Relaxed structures: P63/mmc Re(0001) on Fd-3m Lu2Ti2O7(110)

11 cells of Re(0001) on 1 of Lu2Ti2O7(110), with [5-4-10] along [1-10]; the film is strained by +1.6% and −4.7% in the plane and +0.9% along its normal. The learned potential PET-MAD placed the film on the substrate, for up to three pairs of terminations. DFT then relaxed up to 6 Å on each side of the interface, with the rest of the substrate held and the rest of the film rigid, and the same atoms of each slab alone.

The interface (Lu24O84Re66Ti24), relaxed in r2SCAN+rVV10:
198
Lattice="7.0265 0 0 0 9.937 0 0 0 48" pbc="T T F"
O 1.916 7.409 6.706
O 5.103 7.409 6.701
Ti 3.511 8.386 6.999
Lu 7.025 8.839 7.035
O 2.132 9.895 7.175
O 4.899 9.895 7.178
O 0.001 0.979 8.14
O 3.514 1.992 8.511
O 7.024 4.833 8.521
Ti 1.836 1.094 8.62
Ti 5.19 1.095 8.618
O 3.51 5.107 8.64
Lu 1.76 6.287 8.679
Lu 5.262 6.286 8.679
O 7.024 7.701 8.742
O 3.513 7.898 8.722
O 1.466 2.564 9.947
O 5.559 2.562 9.953
Lu 3.515 3.628 10.106
Ti 0 3.838 10.079
O 1.921 9.927 10.068
O 5.104 9.928 10.068
Ti 3.514 8.68 10.548
O 1.419 5.017 10.713
O 5.603 5.015 10.71
Lu 0.001 8.559 10.652
O 2.077 7.5 10.781
O 4.949 7.501 10.785
Lu 5.332 1.404 12.148
O 3.513 2.57 12.097
O 0 2.934 12.142
O 3.51 9.61 12.135
O 7.024 0.06 12.221
Lu 1.696 1.398 12.152
O 3.515 5.457 12.225
Ti 1.768 6.138 12.196
Ti 5.266 6.137 12.196
O 0.001 7.045 12.217
O 1.467 4.968 13.654
O 5.559 4.968 13.654
O 2.046 7.453 13.654
O 4.981 7.453 13.654
Ti 0 3.726 13.943
Lu 3.513 3.726 13.943
Lu 0 8.695 13.943
Ti 3.513 8.695 13.943
O 2.046 0 14.232
O 4.981 0 14.232
O 1.467 2.484 14.232
O 5.559 2.484 14.232
O 0 0.409 15.7
Ti 1.757 1.242 15.7
Ti 5.27 1.242 15.7
O 3.513 2.075 15.7
O 0 4.559 15.7
O 3.513 4.968 15.7
Lu 1.757 6.211 15.7
Lu 5.27 6.211 15.7
O 0 7.453 15.7
O 3.513 7.862 15.7
O 2.046 0 17.167
O 4.981 0 17.167
O 1.467 2.484 17.167
O 5.559 2.484 17.167
Ti 0 3.726 17.456
Lu 3.513 3.726 17.456
Lu 0 8.695 17.456
Ti 3.513 8.695 17.456
O 1.467 4.968 17.746
O 5.559 4.968 17.746
O 2.046 7.453 17.746
O 4.981 7.453 17.746
O 0 0 19.213
Lu 1.757 1.242 19.213
Lu 5.27 1.242 19.213
O 3.513 2.484 19.213
O 0 2.893 19.213
O 3.513 5.378 19.213
Ti 1.757 6.211 19.213
Ti 5.27 6.211 19.213
O 0 7.044 19.213
O 3.513 9.528 19.213
O 1.467 4.968 20.68
O 5.559 4.968 20.68
O 2.046 7.453 20.68
O 4.981 7.453 20.68
Ti 0 3.726 20.97
Lu 3.513 3.726 20.97
Lu 0 8.695 20.97
Ti 3.513 8.695 20.97
O 2.046 0 21.259
O 4.981 0 21.259
O 1.467 2.484 21.259
O 5.559 2.484 21.259
O 7.02 0.463 22.679
Ti 1.741 1.182 22.701
Ti 5.277 1.188 22.689
O 3.507 2.09 22.673
O 3.505 5.034 22.659
Lu 1.796 6.342 22.693
Lu 5.209 6.351 22.719
O 3.503 7.874 22.749
O 0.001 4.657 22.768
O 7.02 7.527 22.778
O 1.436 2.534 24.109
O 5.557 2.532 24.114
O 2.066 0.046 24.18
O 4.926 0.037 24.163
Lu 3.489 3.601 24.233
Ti 7.016 3.697 24.408
Lu 7.018 8.627 24.732
O 1.609 4.972 24.833
O 5.393 4.973 24.812
Ti 3.495 8.845 24.791
O 4.989 7.544 24.914
O 2.012 7.553 24.92
O 7.002 0.192 26.145
Lu 5.243 1.33 26.074
O 3.467 2.723 26.101
O 7.024 2.991 26.148
Lu 1.708 1.369 26.175
Ti 5.329 6.137 26.205
Ti 1.678 6.157 26.205
O 7.01 6.989 26.341
O 3.495 9.839 26.323
O 3.509 5.968 26.679
Lu 3.53 4.007 27.777
O 5.598 4.954 27.756
O 1.409 5.071 27.817
O 5.336 2.326 28.009
Ti 7.002 3.577 27.984
O 1.54 2.417 28.155
Re 5.207 1.97 29.935
Re 1.45 5.459 29.921
Re 0.882 2.74 30.248
Re 5.871 4.769 30.204
Re 2.029 8.269 30.21
Re 4.598 9.109 30.243
Re 3.928 6.472 30.311
Re 6.558 7.408 30.294
Re 0.093 0.136 30.351
Re 2.732 1.019 30.363
Re 3.379 3.777 30.534
Re 6.199 3.098 32.25
Re 6.951 5.827 32.322
Re 2.424 6.73 32.329
Re 5.588 0.401 32.387
Re 4.995 7.643 32.441
Re 0.517 8.545 32.413
Re 3.051 9.409 32.383
Re 1.109 1.337 32.501
Re 3.71 2.159 32.49
Re 1.731 4.037 32.459
Re 4.386 4.965 32.532
Re 0.113 0.118 34.707
Re 2.679 1.003 34.722
Re 0.757 2.846 34.703
Re 3.315 3.74 34.697
Re 5.891 4.626 34.715
Re 3.946 6.464 34.734
Re 6.509 7.332 34.71
Re 2.033 8.256 34.723
Re 4.598 9.168 34.733
Re 5.244 1.952 34.764
Re 1.403 5.569 34.76
Re 5.604 0.409 36.928
Re 1.132 1.312 36.928
Re 3.688 2.216 36.928
Re 6.243 3.119 36.928
Re 1.771 4.022 36.928
Re 4.326 4.926 36.928
Re 6.881 5.829 36.928
Re 2.41 6.733 36.928
Re 4.965 7.636 36.928
Re 0.494 8.539 36.928
Re 3.049 9.443 36.928
Re 0.09 0.113 39.192
Re 2.645 1.017 39.192
Re 5.2 1.92 39.192
Re 0.729 2.824 39.192
Re 3.284 3.727 39.192
Re 5.839 4.63 39.192
Re 1.367 5.534 39.192
Re 3.922 6.437 39.192
Re 6.478 7.34 39.192
Re 2.006 8.244 39.192
Re 4.561 9.147 39.192
Re 5.593 0.406 41.355
Re 1.122 1.309 41.355
Re 3.677 2.212 41.355
Re 6.232 3.116 41.355
Re 1.761 4.019 41.355
Re 4.316 4.923 41.355
Re 6.871 5.826 41.355
Re 2.399 6.729 41.355
Re 4.955 7.633 41.355
Re 0.483 8.536 41.355
Re 3.038 9.439 41.355

The strained slab of P63/mmc Re(0001) alone (Re66), relaxed in r2SCAN+rVV10:
66
Lattice="7.0265 0 0 0 9.937 0 0 0 25.6" pbc="T T F"
Re 0.025 0.229 7.271
Re 2.58 1.132 7.271
Re 5.136 2.035 7.27
Re 0.664 2.939 7.271
Re 3.219 3.842 7.271
Re 5.774 4.746 7.271
Re 1.303 5.649 7.271
Re 3.858 6.552 7.271
Re 6.413 7.456 7.271
Re 1.941 8.359 7.271
Re 4.497 9.262 7.271
Re 5.539 0.507 9.4
Re 1.068 1.41 9.4
Re 3.623 2.313 9.4
Re 6.178 3.217 9.4
Re 1.707 4.12 9.4
Re 4.262 5.024 9.4
Re 6.817 5.927 9.4
Re 2.345 6.83 9.399
Re 4.901 7.734 9.4
Re 0.429 8.637 9.4
Re 2.984 9.54 9.4
Re 0.021 0.229 11.72
Re 2.576 1.132 11.72
Re 5.131 2.035 11.72
Re 0.659 2.939 11.72
Re 3.214 3.842 11.72
Re 5.769 4.745 11.72
Re 1.298 5.649 11.72
Re 3.853 6.552 11.72
Re 6.408 7.456 11.72
Re 1.937 8.359 11.72
Re 4.492 9.262 11.72
Re 5.515 0.502 13.921
Re 1.044 1.405 13.921
Re 3.599 2.309 13.921
Re 6.154 3.212 13.921
Re 1.682 4.115 13.921
Re 4.237 5.019 13.921
Re 6.793 5.922 13.921
Re 2.321 6.825 13.921
Re 4.876 7.729 13.921
Re 0.405 8.632 13.921
Re 2.96 9.536 13.921
Re 0.001 0.206 16.185
Re 2.556 1.11 16.185
Re 5.111 2.013 16.185
Re 0.64 2.917 16.185
Re 3.195 3.82 16.185
Re 5.75 4.723 16.185
Re 1.279 5.627 16.185
Re 3.834 6.53 16.185
Re 6.389 7.433 16.185
Re 1.917 8.337 16.185
Re 4.472 9.24 16.185
Re 5.504 0.499 18.348
Re 1.033 1.402 18.348
Re 3.588 2.306 18.348
Re 6.143 3.209 18.348
Re 1.672 4.112 18.348
Re 4.227 5.016 18.348
Re 6.782 5.919 18.348
Re 2.311 6.822 18.348
Re 4.866 7.726 18.348
Re 0.394 8.629 18.348
Re 2.949 9.532 18.348
